Relaxed structures from a DFT study of AlH(CH3)Cl adsorbed on Al-terminated θ-CuAl2(001)

They can include metastable forms and reference structures, such as a clean host or a free molecule. Learned potentials proposed many of the starting structures, and made any amorphous part.

A slab (Al65CClCu24H4), relaxed in rev-vdW-DF2 with the first 48 atoms held:
95
Lattice="12.0884 0 0 0 12.0884 0 0 0 25" pbc="T T F"
Al 3.979 0.957 6
Al 10.023 0.957 6
Al 0.957 2.065 6
Al 7.001 2.065 6
Al 5.088 3.979 6
Al 11.132 3.979 6
Al 2.065 5.088 6
Al 8.11 5.088 6
Al 3.979 7.001 6
Al 10.023 7.001 6
Al 0.957 8.11 6
Al 7.001 8.11 6
Al 5.088 10.023 6
Al 11.132 10.023 6
Al 2.065 11.132 6
Al 8.11 11.132 6
Cu 0 0 7.218
Cu 6.044 0 7.218
Cu 3.022 3.022 7.218
Cu 9.066 3.022 7.218
Cu 0 6.044 7.218
Cu 6.044 6.044 7.218
Cu 3.022 9.066 7.218
Cu 9.066 9.066 7.218
Al 2.065 0.957 8.435
Al 8.11 0.957 8.435
Al 5.088 2.065 8.435
Al 11.132 2.065 8.435
Al 0.957 3.979 8.435
Al 7.001 3.979 8.435
Al 3.979 5.088 8.435
Al 10.023 5.088 8.435
Al 2.065 7.001 8.435
Al 8.11 7.001 8.435
Al 5.088 8.11 8.435
Al 11.132 8.11 8.435
Al 0.957 10.023 8.435
Al 7.001 10.023 8.435
Al 3.979 11.132 8.435
Al 10.023 11.132 8.435
Cu 0 0 9.653
Cu 6.044 0 9.653
Cu 3.022 3.022 9.653
Cu 9.066 3.022 9.653
Cu 0 6.044 9.653
Cu 6.044 6.044 9.653
Cu 3.022 9.066 9.653
Cu 9.066 9.066 9.653
Al 3.945 0.936 10.778
Al 6.969 2.08 10.79
Al 5.079 3.969 10.821
Al 11.159 3.958 10.774
Al 2.064 5.09 10.816
Al 8.116 5.091 10.825
Al 3.965 6.983 10.813
Al 10.01 6.976 10.803
Al 0.946 8.126 10.797
Al 6.988 8.113 10.818
Al 5.097 10.011 10.814
Al 11.148 10.026 10.833
Al 2.056 11.148 10.823
Al 8.118 11.167 10.766
Al 10.039 0.981 10.869
Al 0.945 2.046 10.885
Cu 2.993 3.028 12.133
Cu 9.027 3.026 12.117
Cu 6.044 6.033 12.133
Cu 0.002 6.06 12.096
Cu 9.062 9.024 12.111
Cu 3.049 9.06 12.109
Cu 6.015 12.079 12.096
Cu 12.066 0.025 12.278
Al 3.894 11.202 13.038
Al 9.778 11.166 12.993
Al 8.01 1.004 13.125
Al 5.055 2.042 13.101
Al 6.908 3.908 13.085
Al 0.871 3.963 13.065
Al 3.925 5.136 13.098
Al 10.057 5.066 13.116
Al 8.179 6.909 13.086
Al 2.076 6.996 13.103
Al 5.145 8.146 13.095
Al 11.17 8.136 13.075
Al 0.987 9.936 13.111
Al 6.987 10.009 13.09
Al 11.027 2.205 13.231
Al 2.118 1.019 13.277
Al 11.754 0.077 14.79
H 10.836 1.565 14.847
Cl 1.573 1.165 15.599
H 10.428 10.281 16.023
C 11.233 10.984 16.281
H 0.017 10.399 16.613
H 10.893 11.605 17.126

A slab (Al65CClCu24H4), relaxed in rev-vdW-DF2 with the first 48 atoms held:
95
Lattice="12.0884 0 0 0 12.0884 0 0 0 25" pbc="T T F"
Al 3.979 0.957 6
Al 10.023 0.957 6
Al 0.957 2.065 6
Al 7.001 2.065 6
Al 5.088 3.979 6
Al 11.132 3.979 6
Al 2.065 5.088 6
Al 8.11 5.088 6
Al 3.979 7.001 6
Al 10.023 7.001 6
Al 0.957 8.11 6
Al 7.001 8.11 6
Al 5.088 10.023 6
Al 11.132 10.023 6
Al 2.065 11.132 6
Al 8.11 11.132 6
Cu 0 0 7.218
Cu 6.044 0 7.218
Cu 3.022 3.022 7.218
Cu 9.066 3.022 7.218
Cu 0 6.044 7.218
Cu 6.044 6.044 7.218
Cu 3.022 9.066 7.218
Cu 9.066 9.066 7.218
Al 2.065 0.957 8.435
Al 8.11 0.957 8.435
Al 5.088 2.065 8.435
Al 11.132 2.065 8.435
Al 0.957 3.979 8.435
Al 7.001 3.979 8.435
Al 3.979 5.088 8.435
Al 10.023 5.088 8.435
Al 2.065 7.001 8.435
Al 8.11 7.001 8.435
Al 5.088 8.11 8.435
Al 11.132 8.11 8.435
Al 0.957 10.023 8.435
Al 7.001 10.023 8.435
Al 3.979 11.132 8.435
Al 10.023 11.132 8.435
Cu 0 0 9.653
Cu 6.044 0 9.653
Cu 3.022 3.022 9.653
Cu 9.066 3.022 9.653
Cu 0 6.044 9.653
Cu 6.044 6.044 9.653
Cu 3.022 9.066 9.653
Cu 9.066 9.066 9.653
Al 3.954 0.942 10.831
Al 10.017 0.94 10.818
Al 0.935 2.091 10.776
Al 6.99 2.081 10.821
Al 5.096 3.977 10.825
Al 11.137 3.979 10.816
Al 2.078 5.117 10.811
Al 8.125 5.105 10.811
Al 3.963 7.012 10.821
Al 10.021 7.001 10.83
Al 0.942 8.136 10.805
Al 6.978 8.135 10.813
Al 5.082 10.031 10.825
Al 11.146 10.017 10.808
Al 8.123 11.143 10.814
Al 2.063 11.14 10.879
Cu 6.063 0.024 12.108
Cu 3.027 3.046 12.122
Cu 9.064 3.019 12.124
Cu 6.037 6.067 12.121
Cu 12.083 6.063 12.125
Cu 2.993 9.105 12.132
Cu 9.054 9.064 12.119
Cu 0.021 12.082 12.141
Al 8.179 0.895 13.093
Al 5.141 2.127 13.095
Al 11.146 2.104 13.089
Al 0.919 3.984 13.084
Al 6.986 3.985 13.111
Al 9.994 5.111 13.111
Al 3.934 5.162 13.1
Al 2.075 7.014 13.114
Al 8.141 6.964 13.092
Al 5.093 8.161 13.112
Al 11.2 8.206 13.068
Al 6.962 10.011 13.105
Al 10.03 11.118 13.128
Al 3.96 11.232 13.058
Al 1.895 1.18 13.207
Al 0.962 10.044 13.29
H 1.873 1.21 14.958
Al 2.982 12.01 15.362
Cl 1.371 10.426 15.683
H 4.595 1.267 16.823
C 3.951 0.391 16.997
H 4.594 11.648 17.321
H 3.259 0.632 17.818

A slab (Al65CClCu24H4), relaxed in rev-vdW-DF2 with the first 48 atoms held:
95
Lattice="12.0884 0 0 0 12.0884 0 0 0 25" pbc="T T F"
Al 3.979 0.957 6
Al 10.023 0.957 6
Al 0.957 2.065 6
Al 7.001 2.065 6
Al 5.088 3.979 6
Al 11.132 3.979 6
Al 2.065 5.088 6
Al 8.11 5.088 6
Al 3.979 7.001 6
Al 10.023 7.001 6
Al 0.957 8.11 6
Al 7.001 8.11 6
Al 5.088 10.023 6
Al 11.132 10.023 6
Al 2.065 11.132 6
Al 8.11 11.132 6
Cu 0 0 7.218
Cu 6.044 0 7.218
Cu 3.022 3.022 7.218
Cu 9.066 3.022 7.218
Cu 0 6.044 7.218
Cu 6.044 6.044 7.218
Cu 3.022 9.066 7.218
Cu 9.066 9.066 7.218
Al 2.065 0.957 8.435
Al 8.11 0.957 8.435
Al 5.088 2.065 8.435
Al 11.132 2.065 8.435
Al 0.957 3.979 8.435
Al 7.001 3.979 8.435
Al 3.979 5.088 8.435
Al 10.023 5.088 8.435
Al 2.065 7.001 8.435
Al 8.11 7.001 8.435
Al 5.088 8.11 8.435
Al 11.132 8.11 8.435
Al 0.957 10.023 8.435
Al 7.001 10.023 8.435
Al 3.979 11.132 8.435
Al 10.023 11.132 8.435
Cu 0 0 9.653
Cu 6.044 0 9.653
Cu 3.022 3.022 9.653
Cu 9.066 3.022 9.653
Cu 0 6.044 9.653
Cu 6.044 6.044 9.653
Cu 3.022 9.066 9.653
Cu 9.066 9.066 9.653
Al 3.973 0.938 10.81
Al 9.989 0.919 10.799
Al 0.959 2.063 10.843
Al 6.979 2.079 10.799
Al 5.102 3.977 10.81
Al 11.144 3.967 10.824
Al 2.103 5.121 10.799
Al 8.116 5.109 10.811
Al 4.021 7.042 10.839
Al 10.002 6.994 10.811
Al 0.943 8.131 10.799
Al 11.133 10.008 10.81
Al 2.084 11.138 10.81
Al 8.069 11.089 10.839
Al 6.99 8.121 10.936
Al 5.101 10.009 10.925
Cu 3.025 3.019 12.127
Cu 9.067 3.016 12.115
Cu 0.006 6.043 12.115
Cu 6.074 6.064 12.143
Cu 9.046 9.038 12.142
Cu 3.032 9.089 12.122
Cu 0.003 12.086 12.127
Cu 6.022 12.079 12.122
Al 9.924 5.187 13.041
Al 2.205 0.817 13.057
Al 8.125 0.958 13.089
Al 5.114 2.087 13.111
Al 11.163 2.097 13.094
Al 0.925 3.947 13.094
Al 6.985 3.953 13.111
Al 3.953 5.098 13.093
Al 2.064 6.986 13.089
Al 11.157 8.126 13.11
Al 0.935 9.997 13.111
Al 10.012 11.157 13.093
Al 8.076 7.036 13.39
Al 4.793 7.814 13.407
Al 7.294 10.315 13.408
Al 4.067 11.044 13.377
H 4.501 10.617 14.939
Al 5.797 9.308 15.299
Cl 7.743 7.378 15.58
C 5.663 9.425 17.263
H 4.828 10.07 17.57
H 5.513 8.425 17.696
H 6.593 9.835 17.685

A slab (Al65CClCu24H4), relaxed in rev-vdW-DF2 with the first 48 atoms held:
95
Lattice="12.0884 0 0 0 12.0884 0 0 0 25" pbc="T T F"
Al 3.979 0.957 6
Al 10.023 0.957 6
Al 0.957 2.065 6
Al 7.001 2.065 6
Al 5.088 3.979 6
Al 11.132 3.979 6
Al 2.065 5.088 6
Al 8.11 5.088 6
Al 3.979 7.001 6
Al 10.023 7.001 6
Al 0.957 8.11 6
Al 7.001 8.11 6
Al 5.088 10.023 6
Al 11.132 10.023 6
Al 2.065 11.132 6
Al 8.11 11.132 6
Cu 0 0 7.218
Cu 6.044 0 7.218
Cu 3.022 3.022 7.218
Cu 9.066 3.022 7.218
Cu 0 6.044 7.218
Cu 6.044 6.044 7.218
Cu 3.022 9.066 7.218
Cu 9.066 9.066 7.218
Al 2.065 0.957 8.435
Al 8.11 0.957 8.435
Al 5.088 2.065 8.435
Al 11.132 2.065 8.435
Al 0.957 3.979 8.435
Al 7.001 3.979 8.435
Al 3.979 5.088 8.435
Al 10.023 5.088 8.435
Al 2.065 7.001 8.435
Al 8.11 7.001 8.435
Al 5.088 8.11 8.435
Al 11.132 8.11 8.435
Al 0.957 10.023 8.435
Al 7.001 10.023 8.435
Al 3.979 11.132 8.435
Al 10.023 11.132 8.435
Cu 0 0 9.653
Cu 6.044 0 9.653
Cu 3.022 3.022 9.653
Cu 9.066 3.022 9.653
Cu 0 6.044 9.653
Cu 6.044 6.044 9.653
Cu 3.022 9.066 9.653
Cu 9.066 9.066 9.653
Al 3.967 0.94 10.82
Al 10.006 0.933 10.789
Al 0.93 2.076 10.815
Al 6.996 2.083 10.817
Al 5.104 3.968 10.814
Al 2.068 5.087 10.821
Al 8.124 5.089 10.806
Al 3.963 6.98 10.812
Al 10.009 6.974 10.801
Al 0.941 8.1 10.82
Al 7.001 8.105 10.836
Al 5.104 10.003 10.81
Al 11.144 9.992 10.809
Al 2.071 11.133 10.825
Al 8.115 11.13 10.81
Al 11.126 3.975 10.868
Cu 6.037 0 12.12
Cu 3.044 2.997 12.115
Cu 9.099 3.011 12.146
Cu 6.04 6.045 12.123
Cu 12.068 6.01 12.125
Cu 3.015 9.05 12.12
Cu 9.059 9.034 12.124
Cu 12.085 12.069 12.132
Al 0.922 3.837 13.01
Al 2.115 0.895 13.094
Al 8.122 0.902 13.08
Al 5.168 2.128 13.089
Al 7.023 3.99 13.13
Al 3.94 5.108 13.1
Al 8.197 6.883 13.069
Al 2.078 6.957 13.108
Al 5.118 8.145 13.098
Al 11.137 8.086 13.118
Al 0.906 9.948 13.098
Al 6.974 9.999 13.11
Al 3.96 11.13 13.109
Al 9.975 11.116 13.076
Al 10.982 1.848 13.264
Al 10.054 5.036 13.284
H 10.43 4.689 14.97
Al 11.866 3.823 15.34
Cl 10.879 1.775 15.693
H 0.978 5.53 16.825
C 0.609 4.504 16.977
H 1.465 3.878 17.27
H 11.978 4.515 17.811

A slab (Al65CClCu24H4), relaxed in rev-vdW-DF2 with the first 48 atoms held:
95
Lattice="12.0884 0 0 0 12.0884 0 0 0 25" pbc="T T F"
Al 3.979 0.957 6
Al 10.023 0.957 6
Al 0.957 2.065 6
Al 7.001 2.065 6
Al 5.088 3.979 6
Al 11.132 3.979 6
Al 2.065 5.088 6
Al 8.11 5.088 6
Al 3.979 7.001 6
Al 10.023 7.001 6
Al 0.957 8.11 6
Al 7.001 8.11 6
Al 5.088 10.023 6
Al 11.132 10.023 6
Al 2.065 11.132 6
Al 8.11 11.132 6
Cu 0 0 7.218
Cu 6.044 0 7.218
Cu 3.022 3.022 7.218
Cu 9.066 3.022 7.218
Cu 0 6.044 7.218
Cu 6.044 6.044 7.218
Cu 3.022 9.066 7.218
Cu 9.066 9.066 7.218
Al 2.065 0.957 8.435
Al 8.11 0.957 8.435
Al 5.088 2.065 8.435
Al 11.132 2.065 8.435
Al 0.957 3.979 8.435
Al 7.001 3.979 8.435
Al 3.979 5.088 8.435
Al 10.023 5.088 8.435
Al 2.065 7.001 8.435
Al 8.11 7.001 8.435
Al 5.088 8.11 8.435
Al 11.132 8.11 8.435
Al 0.957 10.023 8.435
Al 7.001 10.023 8.435
Al 3.979 11.132 8.435
Al 10.023 11.132 8.435
Cu 0 0 9.653
Cu 6.044 0 9.653
Cu 3.022 3.022 9.653
Cu 9.066 3.022 9.653
Cu 0 6.044 9.653
Cu 6.044 6.044 9.653
Cu 3.022 9.066 9.653
Cu 9.066 9.066 9.653
Al 3.974 0.967 10.826
Al 10.02 0.951 10.822
Al 0.946 2.087 10.78
Al 6.99 2.079 10.813
Al 5.096 3.979 10.814
Al 11.164 3.982 10.817
Al 8.129 5.11 10.78
Al 3.952 6.97 10.773
Al 10.036 7 10.838
Al 6.982 8.123 10.804
Al 5.096 10.018 10.822
Al 11.159 10.01 10.787
Al 8.12 11.148 10.816
Al 2.084 11.169 10.786
Al 2.043 5.092 10.881
Al 0.969 8.098 10.874
Cu 6.042 0.001 12.133
Cu 12.083 0.035 12.096
Cu 3.049 3.044 12.134
Cu 9.077 2.998 12.108
Cu 6.063 6.044 12.094
Cu 3.027 9.114 12.113
Cu 9.038 9.078 12.11
Cu 0.043 6.075 12.289
Al 11.228 2.165 13.047
Al 9.908 5.096 13.05
Al 8.158 0.901 13.096
Al 2.038 0.995 13.116
Al 5.163 2.121 13.096
Al 7.014 3.979 13.096
Al 3.971 5.164 13.062
Al 8.119 6.994 13.092
Al 5.079 8.091 13.102
Al 11.143 8.29 13.081
Al 6.925 9.962 13.087
Al 0.957 10.089 13.084
Al 10.021 11.142 13.104
Al 3.906 11.232 13.081
Al 2.232 7.109 13.227
Al 1.071 3.926 13.277
Al 0.058 5.945 14.812
H 1.121 4.542 14.908
Cl 1.698 7.383 15.577
H 10.242 4.866 16.216
C 10.859 5.774 16.294
H 10.181 6.64 16.335
H 11.422 5.728 17.241
